Relaxed crystal structures

Mg3Ag5 (Cmmm), relaxed in r2SCAN:
{"group": "Cmmm", "cell": {"a": 6.982, "b": 9.012, "c": 4.498}, "sites": [["Mg", "2a", 0, 0, 0], ["Mg", "4j", 0, 0.2661, 0.5], ["Ag", "2b", 0.5, 0, 0], ["Ag", "4e", 0.25, 0.25, 0], ["Ag", "4h", 0.2315, 0, 0.5]]}

Ba2Mg6Pb3 (P-62m), relaxed in r2SCAN:
{"group": "P-62m", "cell": {"a": 8.903, "c": 4.878}, "sites": [["Ba", "2c", "1/3", "2/3", 0], ["Mg", "3f", 0.1938, 0, 0], ["Mg", "3g", 0.7177, 0, 0.5], ["Pb", "3g", 0.3751, 0, 0.5]]}

K2Mg6Pb3 (P-62m), relaxed in r2SCAN:
{"group": "P-62m", "cell": {"a": 8.86, "c": 4.973}, "sites": [["K", "2c", "1/3", "2/3", 0], ["Mg", "3f", 0.2016, 0, 0], ["Mg", "3g", 0.711, 0, 0.5], ["Pb", "3g", 0.3697, 0, 0.5]]}

LaMg4Rh2 (P42/mnm), relaxed in r2SCAN:
{"group": "P4_2/mnm", "cell": {"a": 8.516, "c": 3.944}, "sites": [["La", "2a", 0, 0, 0], ["Mg", "8i", 0.1614, 0.6026, 0], ["Rh", "4f", 0.3202, 0.3202, 0]]}

Y2MgPd3 (P-3m1), relaxed in r2SCAN:
{"group": "P-3m1", "cell": {"a": 4.842, "c": 11.715}, "sites": [["Y", "1a", 0, 0, 0], ["Y", "1b", 0, 0, 0.5], ["Y", "2d", "1/3", "2/3", 0.1798], ["Mg", "2d", "1/3", "2/3", 0.6647], ["Pd", "2c", 0, 0, 0.2521], ["Pd", "2d", "1/3", "2/3", 0.4253], ["Pd", "2d", "1/3", "2/3", 0.9121]]}

Y2MgPd3 (P4/mmm), relaxed in r2SCAN:
{"group": "P4/mmm", "cell": {"a": 3.422, "c": 10.053}, "sites": [["Mg", "1a", 0, 0, 0], ["Y", "2g", 0, 0, 0.3214], ["Pd", "2h", 0.5, 0.5, 0.1456], ["Pd", "1d", 0.5, 0.5, 0.5]]}
